Relaxed structures from a DFT study of self-trapped holes (a peroxide at charge +2) in amorphous In-Ga-Zn oxide (In:Ga:Zn = 1:4:1)

They can include metastable forms and reference structures, such as a clean host or a free molecule. Learned potentials proposed many of the starting structures, and made any amorphous part.

A periodic cell (Ga48In12O102Zn12), relaxed in r2SCAN:
174
Lattice="12.8856 0 0 0 12.8856 0 0 0 12.8856" pbc="T T T"
In 1.82 3.48 0.123
O 9.759 4.409 0.134
Ga 1.919 7.98 0.149
O 12.263 3.108 0.225
O 4.526 12.283 0.327
O 7.378 3.473 0.403
O 3.941 4.29 0.382
Ga 6.308 0.244 0.564
O 5.917 8.546 0.638
Ga 9.016 2.619 0.683
O 2.845 9.464 0.814
Ga 1.707 10.94 0.832
O 8.352 0.834 0.897
O 3.634 6.944 0.91
O 5.381 1.773 1.124
Ga 11.367 11.724 1.069
O 12.337 0.426 1.227
O 12.761 10.477 1.19
Ga 10.35 6.153 1.336
O 0.648 7.657 1.428
Ga 4.323 8.511 1.623
Ga 7.36 7.342 1.679
O 1.564 4.745 1.807
O 10.89 8.076 1.838
Zn 6.549 10.107 1.837
In 3.773 0.664 1.943
O 2.15 2.078 1.942
O 9.822 11.314 1.921
O 6.777 11.961 1.937
Ga 11.687 3.36 2.039
O 2.06 12.304 1.987
Zn 3.513 5.415 2.06
O 10.1 2.472 2.202
O 8.008 8.97 2.17
O 11.606 5.159 2.298
Ga 8.504 12.521 2.308
O 8.805 6.135 2.398
Ga 0.768 0.767 2.524
O 5.941 6.533 2.608
Zn 0.411 6.114 2.731
O 4.885 9.704 2.822
In 12.68 9.126 2.924
Zn 9.739 9.437 2.881
O 12.868 2.483 3.209
Ga 1.61 3.51 3.225
O 3.491 4.165 3.626
O 4.423 1.276 3.913
O 2.86 6.949 3.87
O 8.485 0.33 4.001
Zn 9.945 1.692 3.969
O 1.525 9.898 3.991
O 11.351 10.29 3.959
O 6.299 3.853 4.054
Ga 9.263 6.532 4.122
Ga 6.18 5.775 4.22
O 0.135 7.469 4.198
O 0.912 0.227 4.334
Ga 4.708 2.989 4.376
O 1.122 4.791 4.512
O 9.518 8.26 4.467
Ga 2.024 8.295 4.821
In 4.976 10.153 4.789
O 3.65 11.801 4.804
Ga 1.822 11.558 4.864
Ga 2.931 5.478 4.972
O 11.179 0.78 5.062
O 9.177 3.113 5.117
O 10.637 5.795 5.096
O 7.766 6.022 5.144
Ga 7.398 2.997 5.306
Ga 4.893 0.238 5.446
O 6.287 8.642 5.445
O 6.197 11.786 5.406
Ga 12.839 1.506 5.489
Ga 7.973 12.175 5.457
O 4.853 5.895 5.607
Ga 11.959 7.074 5.635
Zn 8.131 8.855 5.644
O 8.955 10.631 5.609
Ga 10.821 10.29 5.69
O 3.593 8.962 5.822
O 1.525 2.527 5.943
O 11.911 3.267 5.948
O 6.346 1.604 5.963
Ga 10.358 4.205 6.061
O 4.234 3.348 6.174
Ga 0.606 4.246 6.321
O 11.31 8.596 6.5
O 1.27 8.089 6.57
O 1.458 11.293 6.67
O 7.02 4.041 6.822
O 2.386 5.188 6.757
O 12.616 5.884 6.886
In 5.146 7.842 6.942
O 8.521 0.154 7.027
In 10.577 0.403 6.998
Ga 7.984 5.846 7.005
O 3.928 0.735 7.05
Ga 2.957 2.33 7.051
Ga 5.228 4.689 7.085
O 11.31 11.362 7.104
O 12.647 0.95 7.424
O 8.563 7.669 7.382
In 2.433 9.667 7.49
O 9.487 4.9 7.597
Ga 1.878 6.717 7.638
Zn 6.44 2.365 7.814
O 6.272 6.21 7.893
Ga 10.336 8.153 7.959
O 4.112 10.923 7.983
Zn 0.15 11.872 8.023
O 3.502 7.5 8.218
O 0.182 3.847 8.326
O 6.222 9.107 8.429
O 10.382 2.017 8.472
Ga 3.424 12.537 8.463
Ga 12.199 2.297 8.662
Ga 12.225 5.476 8.746
O 5.221 3.854 8.8
Ga 8.075 12.751 8.763
O 2.734 2.424 8.891
O 9.547 9.517 8.914
O 11.044 6.885 9.055
Ga 7.871 8.663 9.085
O 6.401 12.165 9.089
O 0.963 6.36 9.206
Ga 5.471 10.595 9.175
O 1.752 12.655 9.182
O 7.428 1.628 9.318
O 2.178 9.502 9.538
Zn 9.583 5.705 9.596
O 12.479 10.959 9.786
In 6.283 5.653 9.941
In 9.244 2.813 9.97
O 9.348 12.381 9.973
Ga 1.699 1.339 10.131
O 8.2 7.055 10.07
Zn 3.498 8.196 10.088
O 4.192 0.07 10.207
Ga 3.906 3.193 10.159
O 11.058 4.406 10.213
O 12.75 1.61 10.348
Ga 5.957 0.791 10.422
In 10.524 10.714 10.378
O 8.149 4.506 10.482
O 3.454 4.91 10.638
Ga 1.775 5.687 10.658
Ga 1.031 10.299 10.682
O 5.088 7.253 10.83
O 4.682 10.236 10.843
O 7.573 9.405 10.909
O 5.316 2.442 11.136
O 2.521 2.234 11.493
O 2.582 7.092 11.554
Ga 8.707 8.126 11.626
Ga 3.834 11.723 11.622
O 6.932 0.008 11.745
O 0.668 4.796 11.744
Zn 5.877 8.888 11.664
O 9.758 1.935 11.817
O 10.251 9.114 11.764
Zn 8.906 0.058 11.874
O 0.652 8.949 11.89
O 1.984 11.461 11.905
Ga 11.633 4.654 12.004
O 6.007 5.124 11.985
Ga 4.272 6.002 12.139
In 11.763 1.24 12.165
O 10.836 12.155 12.194
Ga 8 4.978 12.371
O 11.208 6.393 12.542
Ga 5.532 3.275 12.857
O 8.181 6.831 12.861
In 11.854 8.353 12.884

A periodic cell (Ga48In12O102Zn12, charge +1, net moment 1 μB), relaxed in r2SCAN:
174
Lattice="12.8856 0 0 0 12.8856 0 0 0 12.8856" pbc="T T T"
In 11.899 8.233 0.033
In 1.765 3.348 0.123
O 12.181 3.076 0.245
O 9.662 4.382 0.159
O 7.331 3.342 0.305
Ga 1.975 7.903 0.256
O 3.901 4.095 0.35
O 4.613 11.971 0.365
Ga 6.399 0.205 0.491
Ga 8.997 2.549 0.62
O 8.349 0.734 0.833
O 5.871 8.592 0.76
O 5.318 1.626 0.946
O 2.884 9.338 0.934
Ga 1.768 10.81 0.867
O 3.694 6.708 0.995
Ga 11.424 11.692 1
O 12.348 0.4 1.204
O 12.787 10.431 1.232
Ga 10.266 5.867 1.294
O 8.376 9 1.31
Zn 5.538 10.464 1.423
O 0.628 7.535 1.462
Ga 7.413 7.407 1.643
O 1.537 4.609 1.815
O 6.79 11.834 1.828
In 3.743 0.645 1.887
O 10.925 8.095 1.912
O 9.896 11.289 1.915
O 2.107 1.996 1.977
Zn 3.522 5.064 2.034
Ga 4.478 8.023 2.017
O 2.093 12.222 1.976
O 10.062 2.377 2.142
Ga 11.675 3.236 2.088
Ga 8.489 12.41 2.248
O 11.551 5.048 2.346
O 8.764 6.157 2.354
Ga 0.783 0.676 2.504
O 5.967 6.912 2.747
Zn 9.709 9.469 2.702
Zn 0.388 5.973 2.778
In 12.703 9.073 2.927
O 4.715 9.569 2.926
O 12.864 2.404 3.279
Ga 1.661 3.403 3.291
O 3.511 4.004 3.695
O 4.251 1.19 3.85
O 6.221 3.876 3.781
O 8.455 0.24 3.923
O 3.053 6.977 3.89
Zn 9.762 1.739 3.958
O 8.669 8.404 3.963
O 11.164 10.026 3.99
Ga 9.233 6.692 4.051
O 1.468 9.846 4.064
O 0.237 7.442 4.203
O 0.799 0.133 4.317
Ga 4.952 2.779 4.478
O 1.146 4.815 4.461
Ga 6.078 6.678 4.541
O 9.299 3.441 4.84
Ga 2.042 8.22 4.829
Ga 7.588 3.949 4.887
Ga 3.021 5.392 4.94
In 4.875 10.068 4.861
Ga 1.733 11.523 4.903
O 3.557 11.688 4.854
O 11.059 0.839 5.009
O 10.64 6.13 5.02
O 7.759 5.93 5.091
Ga 4.771 0.147 5.389
Ga 12.762 1.56 5.356
O 6.196 8.363 5.44
O 6.12 11.635 5.439
Ga 7.846 12.207 5.392
O 6.117 1.479 5.6
O 4.82 5.907 5.685
Ga 12.124 7.215 5.723
Zn 8.05 8.971 5.717
Ga 10.749 10.368 5.739
O 8.883 10.687 5.685
O 11.92 3.329 5.831
O 1.508 2.517 5.893
Ga 10.489 4.435 5.914
O 3.571 8.874 5.962
O 4.244 3.334 6.219
Ga 0.619 4.249 6.286
O 11.252 8.675 6.488
O 1.211 7.982 6.585
O 7.088 3.888 6.695
O 2.328 5.168 6.717
O 1.324 11.209 6.687
In 10.503 0.489 6.945
O 12.466 5.821 6.854
O 8.377 0.289 6.955
O 3.789 0.655 7.012
Ga 2.933 2.302 7.025
Ga 5.372 4.599 7.034
Ga 8.131 5.97 7.07
O 8.66 7.753 7.135
O 11.209 11.442 7.131
Zn 6.985 1.987 7.204
In 5.114 7.813 7.185
O 12.591 0.97 7.328
O 9.581 4.937 7.475
In 2.32 9.631 7.532
Ga 1.898 6.644 7.69
O 6.396 6.2 7.753
Ga 10.285 8.175 7.964
O 4.045 10.857 7.995
Zn 0.096 11.939 8.037
O 0.14 3.844 8.286
O 10.34 2.038 8.431
O 3.466 7.407 8.35
O 6.293 9.118 8.504
Ga 3.36 12.495 8.454
Ga 12.177 2.286 8.594
Ga 12.124 5.449 8.718
Ga 8.067 12.72 8.742
O 5.201 4.22 8.834
O 2.75 2.393 8.934
O 9.507 9.503 8.998
O 6.389 12.124 9.021
O 11.016 6.928 9.066
O 7.398 1.622 9.155
O 0.896 6.315 9.206
Ga 5.416 10.587 9.182
O 1.696 12.652 9.167
Ga 7.869 8.732 9.412
O 2.134 9.431 9.565
O 8.044 6.974 9.82
O 12.496 10.898 9.773
In 9.195 2.844 9.912
Ga 4.023 3.329 9.908
In 6.328 5.719 9.899
Zn 9.611 5.887 9.935
O 9.359 12.344 9.914
Ga 1.671 1.299 10.185
O 11.022 4.463 10.22
Zn 3.441 8.17 10.196
O 4.187 12.826 10.194
Ga 5.921 0.789 10.286
O 12.695 1.604 10.258
In 10.567 10.71 10.397
O 8.159 4.513 10.51
Ga 1.684 5.664 10.683
Ga 1.004 10.22 10.728
O 3.283 4.761 10.751
O 4.676 10.124 10.842
O 5.036 7.186 10.866
O 5.189 2.388 10.998
O 7.56 9.38 11.166
O 6.926 0.061 11.63
O 2.564 6.997 11.639
Ga 3.823 11.622 11.608
Zn 5.803 8.747 11.747
Zn 8.92 0.081 11.782
O 9.766 1.934 11.763
O 0.628 4.719 11.763
O 2.136 1.703 11.864
O 5.931 5.019 11.942
O 0.681 8.859 11.939
O 10.343 9.205 11.894
O 2.006 11.33 11.93
Ga 11.647 4.592 11.999
In 11.822 1.229 12.121
Ga 4.213 5.862 12.135
O 10.859 12.157 12.152
Ga 7.889 4.937 12.367
Ga 8.694 8.588 12.376
O 11.165 6.318 12.582
Ga 5.488 3.165 12.738
O 8.032 6.801 12.791

A periodic cell (Ga48In12O102Zn12, charge +1, net moment 1 μB), relaxed in HSE06:
174
Lattice="12.8856 0 0 0 12.8856 0 0 0 12.8856" pbc="T T T"
In 1.769 3.365 0.124
O 9.646 4.359 0.137
O 12.167 3.07 0.224
O 7.314 3.335 0.292
Ga 1.959 7.957 0.275
O 3.901 4.118 0.354
O 4.596 11.98 0.37
Ga 6.385 0.207 0.497
Ga 8.979 2.547 0.623
O 8.324 0.746 0.843
O 5.96 8.617 0.79
Ga 1.745 10.862 0.836
O 5.296 1.625 0.931
O 2.851 9.4 0.913
O 3.715 6.74 1.01
Ga 11.401 11.715 1.022
O 12.347 0.412 1.196
O 8.622 8.861 1.25
O 12.773 10.46 1.249
Ga 10.239 5.83 1.259
Zn 5.487 10.488 1.442
O 0.563 7.611 1.472
Ga 7.491 7.402 1.639
O 1.53 4.635 1.807
O 10.766 8.006 1.804
O 6.791 11.827 1.816
In 3.727 0.679 1.889
O 2.097 2.022 1.971
Zn 3.51 5.082 2.04
Ga 4.598 7.995 2.003
O 9.896 11.336 1.961
O 2.082 12.262 1.955
O 10.056 2.383 2.137
Ga 11.668 3.237 2.064
O 11.544 5.048 2.316
Ga 8.471 12.432 2.256
O 8.755 6.087 2.353
Ga 0.773 0.701 2.507
Zn 0.365 5.991 2.788
O 6.029 6.911 2.756
Zn 9.725 9.548 2.84
O 4.699 9.542 2.93
In 12.806 9.168 2.96
O 12.858 2.417 3.258
Ga 1.642 3.428 3.278
O 3.492 4.005 3.699
O 4.258 1.186 3.844
O 6.214 3.853 3.788
O 8.441 0.246 3.935
O 3.036 6.957 3.937
O 8.657 8.355 3.947
Zn 9.759 1.739 3.959
Ga 9.22 6.653 4.034
O 11.277 10.04 4.02
O 1.546 9.858 4.099
O 0.217 7.48 4.19
O 0.808 0.148 4.323
Ga 4.936 2.776 4.484
O 1.131 4.815 4.462
Ga 6.088 6.684 4.553
O 9.277 3.433 4.85
Ga 7.569 3.938 4.901
Ga 2.072 8.222 4.863
In 4.878 10.066 4.854
Ga 1.754 11.548 4.928
O 3.577 11.693 4.869
O 11.059 0.857 5.029
Ga 3.015 5.376 4.957
O 10.634 6.114 5.009
O 7.754 5.912 5.1
Ga 4.785 0.146 5.392
Ga 12.76 1.565 5.382
O 6.194 8.362 5.445
O 6.135 11.625 5.421
Ga 7.869 12.176 5.391
O 6.099 1.481 5.613
O 8.925 10.665 5.62
O 4.831 5.9 5.685
Ga 12.104 7.208 5.7
Zn 8.069 8.95 5.697
Ga 10.8 10.366 5.742
O 11.912 3.34 5.827
O 1.493 2.522 5.919
Ga 10.471 4.426 5.908
O 3.6 8.893 5.989
O 4.231 3.34 6.22
Ga 0.608 4.255 6.287
O 11.251 8.659 6.49
O 1.242 7.995 6.595
O 7.073 3.875 6.703
O 2.317 5.171 6.719
O 1.335 11.214 6.699
O 12.483 5.842 6.848
O 8.384 0.247 6.965
In 10.502 0.486 6.95
O 3.783 0.66 7.017
Ga 2.929 2.305 7.032
Ga 5.367 4.599 7.036
Ga 8.119 5.976 7.065
O 8.655 7.752 7.143
O 11.211 11.452 7.134
Zn 6.986 1.973 7.207
In 5.118 7.814 7.188
O 12.572 0.984 7.345
O 9.567 4.944 7.46
In 2.331 9.643 7.54
Ga 1.906 6.649 7.695
O 6.392 6.201 7.752
Ga 10.284 8.166 7.961
O 4.032 10.869 8.032
Zn 0.1 11.953 8.042
O 0.113 3.846 8.275
O 3.478 7.399 8.355
O 10.323 2.019 8.45
O 6.282 9.114 8.51
Ga 3.363 12.513 8.469
Ga 12.155 2.295 8.613
Ga 12.136 5.458 8.709
O 5.182 4.244 8.837
Ga 8.061 12.7 8.751
O 2.752 2.411 8.936
O 9.504 9.492 8.985
O 6.388 12.111 9.038
O 11.009 6.911 9.053
O 7.396 1.6 9.158
O 0.907 6.307 9.21
Ga 5.412 10.581 9.197
O 1.7 12.685 9.169
Ga 7.868 8.712 9.388
O 2.121 9.418 9.561
O 8.036 6.954 9.806
O 12.492 10.91 9.777
In 9.174 2.81 9.926
Ga 4.016 3.347 9.916
In 6.311 5.726 9.899
Zn 9.597 5.837 9.873
O 9.341 12.313 9.927
Ga 1.666 1.326 10.187
O 11.025 4.44 10.205
Zn 3.435 8.162 10.204
O 4.194 12.824 10.204
Ga 5.918 0.786 10.295
O 12.688 1.613 10.275
In 10.568 10.7 10.377
O 8.15 4.487 10.488
Ga 1.685 5.679 10.701
Ga 1.002 10.227 10.718
O 3.285 4.786 10.756
O 5.029 7.189 10.893
O 4.681 10.122 10.859
O 5.188 2.394 10.987
O 7.58 9.341 11.149
O 6.914 0.06 11.641
Ga 3.823 11.621 11.611
O 2.544 7.007 11.679
Zn 8.908 0.06 11.794
O 2.172 1.763 11.839
O 9.748 1.914 11.764
O 0.634 4.711 11.759
Zn 5.824 8.747 11.768
O 10.373 9.149 11.805
O 5.922 5.01 11.92
O 0.669 8.886 11.945
O 1.997 11.358 11.903
Ga 11.656 4.574 11.971
In 11.794 1.223 12.12
Ga 4.212 5.869 12.147
O 10.848 12.151 12.165
Ga 7.876 4.911 12.34
Ga 8.733 8.512 12.304
O 11.176 6.286 12.567
Ga 5.474 3.167 12.728
O 8.039 6.754 12.768
In 11.89 8.203 12.867

A periodic cell (Ga48In12O102Zn12), relaxed in r2SCAN:
174
Lattice="12.8856 0 0 0 12.8856 0 0 0 12.8856" pbc="T T T"
In 11.897 8.259 0.047
In 1.771 3.348 0.121
O 9.71 4.405 0.173
O 12.2 3.067 0.257
O 7.356 3.364 0.327
Ga 1.969 7.861 0.251
O 3.909 4.077 0.359
O 4.656 11.963 0.366
Ga 6.42 0.214 0.489
Ga 9.03 2.575 0.619
O 5.778 8.571 0.698
O 8.372 0.755 0.826
O 5.335 1.63 0.945
Ga 1.781 10.774 0.886
O 3.667 6.684 0.985
O 2.877 9.287 0.968
Ga 11.442 11.687 0.992
O 12.383 0.385 1.194
O 12.788 10.4 1.223
Ga 10.327 6.024 1.333
O 8.294 9.044 1.279
Zn 5.725 10.406 1.408
O 0.634 7.518 1.456
Ga 7.393 7.452 1.621
O 1.553 4.594 1.819
O 6.821 11.867 1.843
In 3.768 0.616 1.879
O 10.912 7.975 1.907
O 9.924 11.299 1.899
O 2.129 1.978 1.978
Zn 3.544 5.056 2.042
Ga 4.423 8.076 1.953
O 2.109 12.198 1.978
O 10.085 2.371 2.146
Ga 11.684 3.255 2.092
Ga 8.534 12.421 2.236
O 11.578 5.064 2.324
O 8.742 6.151 2.331
Ga 0.804 0.667 2.5
O 5.943 6.935 2.724
Zn 9.697 9.443 2.689
Zn 0.412 5.973 2.773
In 12.676 9.046 2.94
O 4.773 9.59 2.901
O 12.877 2.399 3.275
Ga 1.676 3.39 3.288
O 3.522 3.992 3.7
O 4.258 1.172 3.847
O 6.23 3.842 3.763
O 8.468 0.234 3.923
O 3.042 6.962 3.901
Zn 9.769 1.732 3.958
Ga 9.208 6.682 4.029
O 8.659 8.386 3.974
O 1.491 9.827 4.044
O 11.218 10.052 4.003
O 0.243 7.424 4.214
O 0.816 0.127 4.313
Ga 4.959 2.762 4.479
O 1.156 4.799 4.461
Ga 6.078 6.7 4.514
O 9.293 3.429 4.829
Ga 2.04 8.21 4.834
In 4.884 10.057 4.842
Ga 7.585 3.953 4.881
Ga 3.029 5.382 4.945
Ga 1.734 11.499 4.889
O 3.561 11.675 4.867
O 11.069 0.833 5.01
O 10.626 6.114 4.998
O 7.746 5.919 5.091
Ga 12.771 1.552 5.349
Ga 4.777 0.131 5.391
O 6.202 8.364 5.443
O 6.131 11.626 5.435
Ga 7.863 12.189 5.387
O 6.11 1.47 5.605
O 4.835 5.902 5.675
Ga 12.094 7.197 5.706
Zn 8.07 8.967 5.713
Ga 10.783 10.364 5.724
O 8.905 10.686 5.705
O 11.925 3.323 5.818
O 1.512 2.51 5.902
Ga 10.486 4.422 5.894
O 3.583 8.87 5.959
O 4.248 3.334 6.221
Ga 0.62 4.246 6.281
O 11.258 8.66 6.491
O 1.222 7.985 6.594
O 7.09 3.873 6.69
O 2.328 5.161 6.72
O 1.325 11.198 6.677
O 12.463 5.818 6.848
In 10.51 0.469 6.942
O 8.382 0.291 6.95
O 3.796 0.652 7.018
Ga 2.941 2.298 7.027
Ga 5.385 4.599 7.033
Ga 8.148 5.969 7.075
O 8.666 7.752 7.144
O 11.221 11.429 7.143
Zn 6.997 1.977 7.199
In 5.124 7.801 7.177
O 12.598 0.961 7.322
O 9.593 4.92 7.453
In 2.335 9.631 7.523
Ga 1.894 6.641 7.689
O 6.409 6.188 7.754
Ga 10.293 8.171 7.967
O 4.055 10.862 7.994
Zn 0.105 11.925 8.035
O 0.129 3.84 8.281
O 3.473 7.39 8.34
O 10.342 2.032 8.426
O 6.303 9.115 8.489
Ga 3.376 12.496 8.467
Ga 12.18 2.275 8.581
Ga 12.105 5.441 8.712
Ga 8.079 12.734 8.744
O 5.205 4.221 8.838
O 2.758 2.39 8.938
O 9.524 9.504 8.998
O 6.401 12.128 9.018
O 11.02 6.928 9.076
O 7.408 1.631 9.157
O 0.891 6.297 9.201
Ga 5.434 10.584 9.171
O 1.707 12.647 9.167
Ga 7.883 8.732 9.399
O 2.141 9.42 9.554
O 8.062 6.974 9.797
O 12.516 10.893 9.78
In 9.233 2.89 9.909
Ga 4.033 3.328 9.912
In 6.36 5.704 9.908
O 9.372 12.349 9.911
Zn 9.652 5.962 10.085
Ga 1.674 1.296 10.181
O 12.7 1.6 10.244
O 11.015 4.466 10.233
Zn 3.445 8.155 10.18
O 4.2 12.828 10.205
Ga 5.936 0.794 10.288
In 10.581 10.716 10.395
O 8.176 4.532 10.546
Ga 1.666 5.652 10.688
Ga 1.023 10.205 10.733
O 3.259 4.731 10.771
O 5.036 7.157 10.836
O 4.681 10.119 10.821
O 5.199 2.388 11.004
O 7.557 9.396 11.133
O 6.95 0.069 11.628
O 2.568 6.99 11.616
Ga 3.853 11.611 11.621
Zn 5.81 8.725 11.702
Zn 8.947 0.105 11.778
O 9.793 1.953 11.756
O 0.608 4.729 11.785
O 2.103 1.685 11.873
O 0.688 8.842 11.934
O 10.339 9.243 11.909
O 2.039 11.293 11.948
Ga 11.613 4.595 12.04
O 5.931 5.011 11.951
In 11.851 1.234 12.122
Ga 4.215 5.851 12.133
O 10.887 12.172 12.14
Ga 7.92 4.964 12.41
Ga 8.67 8.663 12.409
O 11.14 6.357 12.518
Ga 5.511 3.176 12.746
O 8.014 6.824 12.764
